Relaxed structures: Pnma GeSe(100) on F-43m BP(100)

5 cells of GeSe(100) on 8 of BP(100), with [001] along [001]; the film is strained by −1.0% and −4.3% in the plane and +1.1% along its normal. The learned potential PET-MAD placed the film on the substrate, for up to three pairs of terminations. DFT then relaxed up to 6 Å on each side of the interface, with the rest of the substrate held and the rest of the film rigid, and the same atoms of each slab alone.

The interface (80 B, 50 Ge, 80 P and 50 Se atoms), relaxed in r2SCAN+rVV10:
260
Lattice="3.201 3.201 0 -12.8041 12.8041 0 0 0 64" pbc="T T F"
B 3.195 3.197 7.672
B -0.006 6.398 7.672
B -3.207 9.599 7.672
B -6.408 12.8 7.672
P -0.001 1.741 7.947
P 0.002 4.653 7.949
P -3.202 4.942 7.947
P -3.199 7.854 7.949
P -6.403 8.143 7.947
P -6.4 11.055 7.949
P -9.604 11.344 7.947
P -9.601 14.256 7.949
B -1.598 1.602 9.145
B 1.6 1.599 9.142
B -4.799 4.803 9.145
B -1.601 4.8 9.142
B -8 8.004 9.145
B -4.802 8.001 9.142
B -11.201 11.205 9.145
B -8.003 11.202 9.142
P -1.596 3.201 10.288
P 1.599 3.201 10.287
P -4.797 6.402 10.288
P -1.602 6.402 10.287
P -7.998 9.603 10.288
P -4.803 9.603 10.287
P -11.199 12.804 10.288
P -8.004 12.804 10.287
B 0 0 11.412
B -3.201 3.201 11.412
B 0.001 3.202 11.413
B -6.402 6.402 11.412
B -3.2 6.403 11.413
B -9.603 9.603 11.412
B -6.401 9.604 11.413
B -9.602 12.805 11.413
P 0 1.601 12.543
P -3.201 4.802 12.543
P 0 4.802 12.543
P -6.402 8.003 12.543
P -3.201 8.003 12.543
P -9.603 11.204 12.543
P -6.402 11.204 12.543
P -9.603 14.405 12.543
B -1.601 1.601 13.675
B 1.601 1.601 13.675
B -4.802 4.802 13.675
B -1.6 4.802 13.675
B -8.003 8.003 13.675
B -4.802 8.003 13.675
B -11.204 11.204 13.675
B -8.003 11.204 13.675
P -1.601 3.201 14.807
P 1.601 3.201 14.807
P -4.802 6.402 14.807
P -1.601 6.402 14.807
P -8.003 9.603 14.807
P -4.802 9.603 14.807
P -11.204 12.804 14.807
P -8.003 12.804 14.807
B 0 0 15.939
B -3.201 3.201 15.939
B 0 3.201 15.939
B -6.402 6.402 15.939
B -3.201 6.402 15.939
B -9.603 9.603 15.939
B -6.402 9.603 15.939
B -9.603 12.804 15.939
P 0 1.601 17.07
P -3.201 4.802 17.07
P 0 4.802 17.07
P -6.402 8.003 17.07
P -3.201 8.003 17.07
P -9.603 11.204 17.07
P -6.402 11.204 17.07
P -9.603 14.405 17.07
B -1.601 1.601 18.202
B 1.601 1.601 18.202
B -4.802 4.802 18.202
B -1.6 4.802 18.202
B -8.003 8.003 18.202
B -4.802 8.003 18.202
B -11.204 11.204 18.202
B -8.003 11.204 18.202
P -1.601 3.201 19.334
P 1.601 3.201 19.334
P -4.802 6.402 19.334
P -1.601 6.402 19.334
P -8.003 9.603 19.334
P -4.802 9.603 19.334
P -11.204 12.804 19.334
P -8.003 12.804 19.334
B 0 0 20.466
B -3.201 3.201 20.466
B 0 3.201 20.466
B -6.402 6.402 20.466
B -3.201 6.402 20.466
B -9.603 9.603 20.466
B -6.402 9.603 20.466
B -9.603 12.804 20.466
P 0 1.601 21.597
P -3.201 4.802 21.597
P 0 4.802 21.597
P -6.402 8.003 21.597
P -3.201 8.003 21.597
P -9.603 11.204 21.597
P -6.402 11.204 21.597
P -9.603 14.405 21.597
B -1.601 1.601 22.729
B 1.601 1.601 22.729
B -4.802 4.802 22.729
B -1.6 4.802 22.729
B -8.003 8.003 22.729
B -4.802 8.003 22.729
B -11.204 11.204 22.729
B -8.003 11.204 22.729
P -1.602 3.196 23.855
P 1.598 3.201 23.854
P -4.811 6.404 23.873
P -1.609 6.406 23.861
P -7.997 9.611 23.87
P -4.809 9.601 23.872
P -11.196 12.802 23.853
P -7.989 12.8 23.869
B 0.002 0 24.967
B -0.004 3.191 24.989
B -3.207 6.406 25.005
B -0.004 6.397 24.977
B -9.585 9.609 25.014
B -6.408 9.612 25.02
B -3.218 9.609 25.012
B -9.594 12.796 24.986
P 0.006 1.582 26.117
P -3.196 4.783 26.114
P -0.009 4.797 26.107
P -9.596 14.409 26.08
P -6.439 8.01 26.158
P -3.222 8.01 26.152
P -9.591 11.213 26.154
P -6.38 11.217 26.167
B -4.776 4.795 27.242
B 1.575 4.772 27.227
B -11.158 14.39 27.218
B -8.047 14.424 27.237
B -1.596 4.779 27.26
B -4.868 8.013 27.274
B -7.958 11.234 27.288
B -8.008 8.015 27.371
P -1.512 3.144 28.378
P 1.579 3.162 28.354
P -4.766 6.402 28.363
P -1.67 6.387 28.37
P -11.165 12.813 28.376
P -8.055 12.861 28.405
P -4.871 9.557 28.508
P -7.955 9.679 28.48
B -3.213 6.606 29.435
B 0.043 2.986 29.463
B -9.616 12.702 29.495
B -6.438 9.669 29.659
Ge -0.013 0.612 29.922
Ge 0.013 6.368 29.933
Ge -9.648 10.395 29.937
Ge -3.154 8.825 29.974
Se -6.419 11.295 30.972
Se -9.772 14.152 30.986
Se 0.18 4.22 31.074
Se -3.376 5.309 31.055
Ge -6.429 8.015 31.093
Se -4.195 8.006 32.132
Se -9.779 10.883 33.168
Se 0.318 0.667 33.464
Se -7.2 8.319 33.469
Ge -9.027 14.221 33.604
Ge -6.533 11.693 33.669
Se -2.24 3.091 33.85
Se -4.728 5.576 34.114
Ge -3.953 9.089 34.396
Ge 1.335 3.987 34.557
Ge -1.3 6.444 34.761
Ge 1.534 1.659 36.841
Ge -1.027 4.22 36.841
Ge -3.588 6.781 36.841
Ge -6.148 9.341 36.841
Ge -8.709 11.902 36.841
Se -0.967 1.713 37.105
Se -3.528 4.273 37.105
Se -6.089 6.834 37.105
Se -8.649 9.395 37.105
Se -11.21 11.956 37.105
Se 1.914 2.033 39.368
Se -0.646 4.594 39.368
Se -3.207 7.155 39.368
Se -5.768 9.716 39.368
Se -8.329 12.276 39.368
Ge 1.853 4.538 39.633
Ge -0.708 7.099 39.633
Ge -3.269 9.66 39.633
Ge -5.83 12.22 39.633
Ge -8.39 14.781 39.633
Ge 0.658 0.762 42.351
Ge -1.903 3.323 42.351
Ge -4.464 5.884 42.351
Ge -7.024 8.444 42.351
Ge -9.585 11.005 42.351
Se 0.597 3.27 42.613
Se -1.964 5.831 42.613
Se -4.525 8.392 42.613
Se -7.086 10.953 42.613
Se -9.647 13.513 42.613
Se 0.281 0.386 44.876
Se -2.28 2.946 44.876
Se -4.841 5.507 44.876
Se -7.402 8.068 44.876
Se -9.963 10.629 44.876
Ge 0.982 3.64 45.139
Ge -1.579 6.201 45.139
Ge -4.14 8.762 45.139
Ge -6.701 11.323 45.139
Ge -9.262 13.883 45.139
Ge 1.534 1.659 47.862
Ge -1.027 4.22 47.862
Ge -3.588 6.781 47.862
Ge -6.148 9.341 47.862
Ge -8.709 11.902 47.862
Se -0.967 1.713 48.126
Se -3.528 4.273 48.126
Se -6.089 6.834 48.126
Se -8.649 9.395 48.126
Se -11.21 11.956 48.126
Se 1.914 2.033 50.39
Se -0.646 4.594 50.39
Se -3.207 7.155 50.39
Se -5.768 9.716 50.39
Se -8.329 12.276 50.39
Ge 1.853 4.538 50.654
Ge -0.708 7.099 50.654
Ge -3.269 9.66 50.654
Ge -5.83 12.22 50.654
Ge -8.39 14.781 50.654
Ge 0.675 0.78 53.524
Ge -1.886 3.341 53.524
Ge -4.446 5.902 53.524
Ge -7.007 8.462 53.524
Ge -9.568 11.023 53.524
Se 0.624 3.292 53.733
Se -1.936 5.853 53.733
Se -4.497 8.413 53.733
Se -7.058 10.974 53.733
Se -9.619 13.535 53.733
Se 0.299 0.4 56.026
Se -2.262 2.961 56.026
Se -4.822 5.522 56.026
Se -7.383 8.082 56.026
Se -9.944 10.643 56.026
Ge 0.988 3.652 56.235
Ge -1.573 6.213 56.235
Ge -4.134 8.773 56.235
Ge -6.695 11.334 56.235
Ge -9.255 13.895 56.235

The strained slab of Pnma GeSe(100) alone (50 Ge and 50 Se atoms), relaxed in r2SCAN+rVV10:
100
Lattice="3.201 3.201 0 -12.8041 12.8041 0 0 0 38.4" pbc="T T F"
Ge 0.593 0.71 6.752
Ge -1.968 3.271 6.752
Ge -4.529 5.831 6.752
Ge -7.089 8.392 6.753
Ge -9.65 10.953 6.753
Se 0.539 3.217 6.951
Se -2.022 5.778 6.951
Se -4.582 8.338 6.952
Se -7.143 10.899 6.952
Se -9.704 13.46 6.952
Se 0.225 0.344 9.242
Se -2.336 2.905 9.242
Se -4.896 5.466 9.242
Se -7.457 8.027 9.242
Se -10.018 10.587 9.242
Ge 0.918 3.598 9.459
Ge -1.643 6.159 9.459
Ge -4.204 8.72 9.459
Ge -6.764 11.28 9.459
Ge -9.325 13.841 9.459
Ge 1.458 1.601 12.293
Ge -1.103 4.162 12.293
Ge -3.664 6.723 12.293
Ge -6.225 9.284 12.293
Ge -8.786 11.845 12.293
Se -1.043 1.655 12.557
Se -3.604 4.216 12.557
Se -6.165 6.777 12.557
Se -8.726 9.337 12.557
Se -11.286 11.898 12.557
Se 1.838 1.975 14.82
Se -0.723 4.536 14.82
Se -3.283 7.097 14.82
Se -5.844 9.658 14.82
Se -8.405 12.219 14.82
Ge 1.777 4.48 15.085
Ge -0.784 7.041 15.085
Ge -3.345 9.602 15.085
Ge -5.906 12.163 15.085
Ge -8.467 14.724 15.085
Ge 0.582 0.704 17.802
Ge -1.979 3.265 17.802
Ge -4.54 5.826 17.802
Ge -7.101 8.387 17.802
Ge -9.661 10.948 17.802
Se 0.521 3.212 18.065
Se -2.04 5.773 18.065
Se -4.601 8.334 18.065
Se -7.162 10.895 18.065
Se -9.723 13.456 18.065
Se 0.204 0.328 20.328
Se -2.356 2.889 20.328
Se -4.917 5.449 20.328
Se -7.478 8.01 20.328
Se -10.039 10.571 20.328
Ge 0.905 3.583 20.591
Ge -1.655 6.143 20.591
Ge -4.216 8.704 20.591
Ge -6.777 11.265 20.591
Ge -9.338 13.826 20.591
Ge 1.458 1.601 23.314
Ge -1.103 4.162 23.314
Ge -3.664 6.723 23.314
Ge -6.225 9.284 23.314
Ge -8.786 11.845 23.314
Se -1.043 1.655 23.578
Se -3.604 4.216 23.578
Se -6.165 6.777 23.578
Se -8.726 9.337 23.578
Se -11.286 11.898 23.578
Se 1.838 1.975 25.841
Se -0.723 4.536 25.841
Se -3.283 7.097 25.841
Se -5.844 9.658 25.841
Se -8.405 12.219 25.841
Ge 1.777 4.48 26.106
Ge -0.784 7.041 26.106
Ge -3.345 9.602 26.106
Ge -5.906 12.163 26.106
Ge -8.467 14.724 26.106
Ge 0.599 0.722 28.975
Ge -1.962 3.283 28.975
Ge -4.523 5.844 28.975
Ge -7.083 8.405 28.975
Ge -9.644 10.966 28.975
Se 0.548 3.234 29.184
Se -2.013 5.795 29.184
Se -4.573 8.356 29.184
Se -7.134 10.916 29.184
Se -9.695 13.477 29.184
Se 0.223 0.342 31.478
Se -2.338 2.903 31.478
Se -4.899 5.464 31.478
Se -7.459 8.025 31.478
Se -10.02 10.586 31.478
Ge 0.912 3.594 31.687
Ge -1.649 6.155 31.687
Ge -4.21 8.716 31.687
Ge -6.771 11.276 31.687
Ge -9.332 13.837 31.687
